Relaxed structures from a DFT study of anatase TiO2 with 4 Ta for Ti and 1 Ti vacancy in 16 formula units; lowest arrangement found, stress-free

They can include metastable forms, forms that only their symmetry keeps from distorting, and reference structures, such as a clean host or a free molecule. Many lattices were held, and may come from another functional. Learned potentials proposed many of the starting structures, and made any amorphous part.

A crystal, started in the anatase structure (32 O, 4 Ta and 11 Ti atoms), loosely relaxed in PBEsol with the lattice free:
47
Lattice="7.6327 -0.0003 0.014 -0.0003 7.6581 -0.0009 0.0175 -0.001 9.5553" pbc="T T T"
Ti 0.006 7.655 0.029
Ti 3.807 7.656 0.007
O 0.032 1.911 0.402
O 3.805 1.901 0.406
O 0.032 5.744 0.4
O 3.804 5.753 0.406
O 3.751 3.827 2.039
O 0.003 7.654 1.966
O 3.789 7.656 1.977
O 0.05 3.827 2.061
Ti 7.613 1.961 2.328
Ti 7.61 5.723 2.327
Ti 3.839 1.913 2.393
Ti 3.836 5.745 2.392
O 5.716 1.882 2.743
O 5.715 5.772 2.743
O 1.896 1.871 2.799
O 1.895 5.783 2.799
O 3.793 1.89 4.369
O 7.624 1.892 4.394
O 3.793 5.758 4.369
O 7.623 5.758 4.394
Ti 1.897 1.871 4.708
Ti 1.897 5.774 4.708
Ta 5.738 1.947 4.913
O 5.607 3.823 4.907
Ta 5.737 5.699 4.913
O 1.883 3.825 5.14
O 5.605 7.653 5.092
O 1.89 7.653 5.171
O 1.927 1.891 6.741
O 1.926 5.758 6.742
O 5.8 1.813 6.78
O 5.799 5.835 6.78
Ta 1.896 3.825 7.162
Ti 1.899 7.654 7.187
Ti 5.731 7.653 7.238
O 0.051 3.821 7.64
O 3.8 3.822 7.59
O 0.043 7.653 7.588
O 3.815 7.653 7.598
O 1.93 3.829 9.225
O 1.927 7.656 9.162
O 5.739 7.654 9.191
Ta 3.95 3.826 9.481
Ti 7.62 3.825 9.478
O 5.795 3.83 9.556

A crystal, started in the anatase structure (32 O, 4 Ta and 11 Ti atoms), loosely relaxed in PBEsol with the lattice free:
47
Lattice="7.6155 -0.0024 -0.0088 -0.0024 7.6848 0.0157 -0.0109 0.0197 9.5271" pbc="T T T"
Ti 3.796 7.674 0.034
O 0.017 1.902 0.388
O 3.788 1.905 0.399
O 0.022 5.759 0.374
O 3.78 5.758 0.416
O 3.74 3.838 2.049
O 0.011 7.678 1.971
O 3.765 7.673 1.984
O 0.037 3.809 2.08
Ti 7.589 1.914 2.319
Ta 7.592 5.705 2.323
Ti 3.783 1.862 2.374
Ti 3.776 5.672 2.38
O 5.701 1.859 2.728
O 1.89 1.881 2.795
O 1.892 5.787 2.82
O 5.683 5.791 2.756
O 0 1.864 4.37
O 3.788 1.906 4.365
O 3.782 5.746 4.403
O 7.604 5.798 4.4
Ti 1.877 1.956 4.772
Ta 5.705 1.953 4.876
O 5.75 3.832 4.86
Ti 1.898 5.784 4.865
Ta 5.678 5.707 4.971
O 5.69 7.67 5.098
O 1.869 3.835 5.15
O 1.911 7.682 5.187
O 1.896 1.905 6.737
O 5.683 1.827 6.751
O 1.881 5.771 6.759
O 5.681 5.845 6.817
Ti 1.903 0.026 7.134
Ti 5.683 0.02 7.204
Ti 1.873 3.824 7.164
O 0.043 3.802 7.542
O 3.731 3.833 7.534
O 0 7.699 7.57
O 3.771 7.681 7.579
O 1.897 0.018 9.138
O 5.691 0.017 9.154
O 1.877 3.861 9.196
Ti 7.572 3.816 9.297
Ta 3.89 3.848 9.392
Ti 0.011 0.052 9.487
O 5.741 3.873 9.511

A crystal, started in the anatase structure (Ta4Ti11O32), loosely relaxed in PBEsol with the lattice free:
{"group": "Pm", "cell": {"a": 7.63, "b": 7.68, "c": 9.533, "beta": 90.13}, "sites": [["O", "1a", 0.0038, 0, 0.0374], ["O", "1a", 0.2397, 0, 0.2942], ["O", "1a", 0.2453, 0, 0.7191], ["O", "1a", 0.493, 0, 0.4965], ["O", "1a", 0.5096, 0, 0.0127], ["O", "1a", 0.7564, 0, 0.7138], ["O", "1a", 0.7577, 0, 0.2891], ["O", "1a", 0.9994, 0, 0.4644], ["O", "1b", 0.0007, 0.5, 0.0392], ["O", "1b", 0.2484, 0.5, 0.2954], ["O", "1b", 0.2494, 0.5, 0.7077], ["O", "1b", 0.5001, 0.5, 0.4633], ["O", "1b", 0.5131, 0.5, 0.0335], ["O", "1b", 0.7499, 0.5, 0.2956], ["O", "1b", 0.7532, 0.5, 0.7076], ["O", "1b", 0.999, 0.5, 0.4618], ["O", "2c", 0.0012, 0.2517, 0.7921], ["O", "2c", 0.246, 0.2497, 0.5421], ["O", "2c", 0.2511, 0.2537, 0.9591], ["O", "2c", 0.4935, 0.2631, 0.2097], ["O", "2c", 0.5012, 0.254, 0.7864], ["O", "2c", 0.7508, 0.2503, 0.5415], ["O", "2c", 0.7526, 0.2511, 0.9572], ["O", "2c", 0.9991, 0.2501, 0.2051], ["Ta", "1a", 0.7358, 0, 0.4836], ["Ta", "1b", 0.0003, 0.5, 0.249], ["Ta", "2c", 0.4989, 0.2446, 0.0136], ["Ti", "1a", 0.003, 0, 0.2522], ["Ti", "1a", 0.2523, 0, 0.4812], ["Ti", "1b", 0.2517, 0.5, 0.5112], ["Ti", "1b", 0.4996, 0.5, 0.2562], ["Ti", "1b", 0.7473, 0.5, 0.5094], ["Ti", "2c", 0.0023, 0.2446, 0.9929], ["Ti", "2c", 0.2527, 0.2415, 0.7421], ["Ti", "2c", 0.7471, 0.245, 0.7495]]}

A crystal, started in the anatase structure (Ta4Ti11O32), loosely relaxed in PBEsol with the lattice free:
{"group": "C2", "cell": {"a": 10.794, "b": 10.797, "c": 9.603, "beta": 90.16}, "sites": [["O", "4c", 0.0007, 0.0049, 0.2926], ["O", "4c", 0.0009, 0.7566, 0.2063], ["O", "4c", 0.0033, 0.2524, 0.2065], ["O", "4c", 0.0047, 0.5024, 0.2506], ["O", "4c", 0.1227, 0.1287, 0.9565], ["O", "4c", 0.1228, 0.8829, 0.0431], ["O", "4c", 0.1234, 0.1282, 0.5438], ["O", "4c", 0.1239, 0.8809, 0.4555], ["O", "4c", 0.1265, 0.3763, 0.4481], ["O", "4c", 0.128, 0.6338, 0.9641], ["O", "4c", 0.1281, 0.6314, 0.546], ["O", "4c", 0.1284, 0.3769, 0.0332], ["O", "4c", 0.2472, 0.0036, 0.7938], ["O", "4c", 0.2476, 0.7564, 0.716], ["O", "4c", 0.2483, 0.2567, 0.7106], ["O", "4c", 0.2485, 0.0059, 0.2072], ["Ta", "4c", 0.1175, 0.6221, 0.7429], ["Ta", "4c", 0.2478, 0.2562, 0.4991], ["Ti", "2a", 0, 0.2589, 0], ["Ti", "2a", 0, 0.7529, 0], ["Ti", "2b", 0, 0.0052, 0.5], ["Ti", "4c", 0.1211, 0.1306, 0.7594], ["Ti", "4c", 0.123, 0.3813, 0.2579], ["Ti", "4c", 0.1248, 0.8838, 0.2427], ["Ti", "4c", 0.2458, 0.502, 0.0078]]}

A crystal, started in the anatase structure (Ta4Ti11O32), relaxed in PBEsol with the lattice free:
{"group": "C2", "cell": {"a": 10.836, "b": 10.836, "c": 9.493, "beta": 90.09}, "sites": [["O", "4c", 0.0008, 0.0033, 0.7097], ["O", "4c", 0.001, 0.5002, 0.2912], ["O", "4c", 0.0012, 0.2518, 0.79], ["O", "4c", 0.0053, 0.7477, 0.7615], ["O", "4c", 0.1233, 0.1289, 0.457], ["O", "4c", 0.1235, 0.3774, 0.9559], ["O", "4c", 0.1236, 0.3759, 0.543], ["O", "4c", 0.1239, 0.1299, 0.0445], ["O", "4c", 0.1274, 0.8802, 0.537], ["O", "4c", 0.1277, 0.6251, 0.4633], ["O", "4c", 0.1288, 0.8865, 0.9616], ["O", "4c", 0.1331, 0.6248, 0.0388], ["O", "4c", 0.2459, 0.4989, 0.2171], ["O", "4c", 0.2474, 0.2538, 0.291], ["O", "4c", 0.2495, 0.252, 0.7094], ["O", "4c", 0.25, 0.5028, 0.7873], ["Ta", "4c", 0.122, 0.8756, 0.765], ["Ta", "4c", 0.1227, 0.631, 0.2356], ["Ti", "2a", 0, 0.2523, 0], ["Ti", "2b", 0, 0.0005, 0.5], ["Ti", "2b", 0, 0.5032, 0.5], ["Ti", "4c", 0.1237, 0.3776, 0.7492], ["Ti", "4c", 0.1242, 0.1296, 0.2502], ["Ti", "4c", 0.2489, 0.7519, 0.5007], ["Ti", "4c", 0.2491, 0.5028, 0.9919]]}

A crystal, started in the anatase structure (Ta4Ti11O32), relaxed in r2SCAN+rVV10 with the lattice free:
{"group": "P-4m2", "cell": {"a": 7.666, "c": 9.452}, "sites": [["O", "2e", 0, 0, 0.2892], ["O", "2f", 0.5, 0.5, 0.2599], ["O", "2g", 0, 0.5, 0.2859], ["O", "2g", 0, 0.5, 0.716], ["O", "4j", 0, 0.247, 0.0423], ["O", "4j", 0, 0.2475, 0.4561], ["O", "4k", 0.2392, 0.5, 0.5366], ["O", "4k", 0.245, 0.5, 0.9635], ["O", "8l", 0.2474, 0.2498, 0.7898], ["Ta", "4k", 0.2558, 0.5, 0.7336], ["Ti", "1d", 0, 0, 0.5], ["Ti", "2g", 0, 0.5, 0.4908], ["Ti", "4h", 0.2518, 0.2518, 0], ["Ti", "4j", 0, 0.2476, 0.2488]]}

A crystal, started in the anatase structure (Ta4Ti11O32), relaxed in LDA with the lattice free:
{"group": "C2", "cell": {"a": 10.753, "b": 10.75, "c": 9.398, "beta": 90.19}, "sites": [["O", "4c", 0.0001, 0.002, 0.2894], ["O", "4c", 0.0019, 0.4983, 0.2912], ["O", "4c", 0.0031, 0.2502, 0.7896], ["O", "4c", 0.0119, 0.7414, 0.7628], ["O", "4c", 0.123, 0.3784, 0.9564], ["O", "4c", 0.1231, 0.1287, 0.4581], ["O", "4c", 0.1239, 0.3758, 0.5422], ["O", "4c", 0.1244, 0.1309, 0.0443], ["O", "4c", 0.1266, 0.8888, 0.9643], ["O", "4c", 0.1273, 0.8802, 0.5378], ["O", "4c", 0.1276, 0.6254, 0.4632], ["O", "4c", 0.1344, 0.6283, 0.0369], ["O", "4c", 0.2428, 0.4963, 0.2144], ["O", "4c", 0.2453, 0.2549, 0.2908], ["O", "4c", 0.2491, 0.7532, 0.2899], ["O", "4c", 0.2495, 0.5034, 0.7859], ["Ta", "4c", 0.1216, 0.8758, 0.7667], ["Ta", "4c", 0.1227, 0.6317, 0.2349], ["Ti", "2a", 0, 0.2524, 0], ["Ti", "2b", 0, 0.001, 0.5], ["Ti", "2b", 0, 0.5033, 0.5], ["Ti", "4c", 0.1231, 0.3778, 0.749], ["Ti", "4c", 0.1246, 0.1298, 0.2502], ["Ti", "4c", 0.2484, 0.5035, 0.9911], ["Ti", "4c", 0.249, 0.7526, 0.5014]]}
